Relaxed crystal structures

As5Te7I (Cm), relaxed in r2SCAN+D4:
{"group": "Cm", "cell": {"a": 14.682, "b": 3.982, "c": 14.53, "beta": 109.45}, "sites": [["As", "2a", 0, 0, 0], ["As", "2a", 0.0339, 0, 0.6205], ["As", "2a", 0.301, 0, 0.7421], ["As", "2a", 0.3513, 0, 0.412], ["As", "2a", 0.6838, 0, 0.2007], ["Te", "2a", 0.157, 0, 0.3298], ["Te", "2a", 0.1909, 0, 0.0579], ["Te", "2a", 0.4684, 0, 0.1111], ["Te", "2a", 0.571, 0, 0.5131], ["Te", "2a", 0.7628, 0, 0.8478], ["Te", "2a", 0.8435, 0, 0.5574], ["Te", "2a", 0.8798, 0, 0.2868], ["I", "2a", 0.4942, 0, 0.8069]]}

AsTe4I (P3m1), relaxed in r2SCAN+rVV10:
{"group": "P3m1", "cell": {"a": 4.126, "c": 13.406}, "sites": [["As", "1a", 0, 0, 0], ["I", "1b", "1/3", "2/3", 0.1428], ["Te", "1c", "2/3", "1/3", 0.3823], ["Te", "1a", 0, 0, 0.5196], ["Te", "1b", "1/3", "2/3", 0.6584], ["Te", "1c", "2/3", "1/3", 0.8872]]}

TeI (C2/m), relaxed in r2SCAN+D4:
{"group": "C2/m", "cell": {"a": 15.087, "b": 4.178, "c": 11.616, "beta": 115.68}, "sites": [["Te", "4i", 0.2211, 0, 0.1928], ["Te", "4i", 0.5852, 0, 0.1849], ["I", "4i", 0.9178, 0, 0.1494], ["I", "4i", 0.3521, 0, 0.4458]]}

TeI (C2/m), relaxed in r2SCAN+rVV10:
{"group": "C2/m", "cell": {"a": 15.501, "b": 4.207, "c": 9.624, "beta": 88.8}, "sites": [["Te", "4i", 0.3413, 0, 0.1427], ["Te", "4i", 0.71, 0, 0.1773], ["I", "4i", 0.0644, 0, 0.2045], ["I", "4i", 0.377, 0, 0.4268]]}

As4Te5I2 (R-3m), relaxed in r2SCAN+D4:
{"group": "R-3m", "cell": {"a": 4.047, "c": 71.674}, "sites": [["Te", "3a", 0, 0, 0], ["As", "6c", 0, 0, 0.3591], ["Te", "6c", 0, 0, 0.2854], ["I", "6c", 0, 0, 0.0951], ["As", "6c", 0, 0, 0.4552], ["Te", "6c", 0, 0, 0.1899]]}

AsTeI (Pc), relaxed in r2SCAN+rVV10:
{"group": "Pn", "cell": {"a": 4.184, "b": 8.324, "c": 5.745, "beta": 87.64}, "sites": [["As", "2a", 0.04, 0.1032, 0.03], ["Te", "2a", -0.0309, 0.135, 0.4959], ["I", "2a", -0.0701, 0.6354, 0.5062]]}

AsTeI (Pmn21), relaxed in r2SCAN+rVV10:
{"group": "Pmn2_1", "cell": {"a": 4.058, "b": 8.319, "c": 5.757}, "sites": [["As", "2a", 0, 0.1009, 0], ["Te", "2a", 0, 0.1357, 0.4644], ["I", "2a", 0, 0.6376, 0.4765]]}

As2Te3 (C2/m), relaxed in r2SCAN+D4:
{"group": "C2/m", "cell": {"a": 14.699, "b": 4.021, "c": 10.036, "beta": 94.67}, "sites": [["As", "4i", 0.6188, 0, 0.4371], ["As", "4i", 0.2056, 0, 0.1412], ["Te", "4i", 0.0363, 0, 0.2882], ["Te", "4i", 0.7786, 0, 0.3352], ["Te", "4i", 0.3708, 0, 0.0311]]}
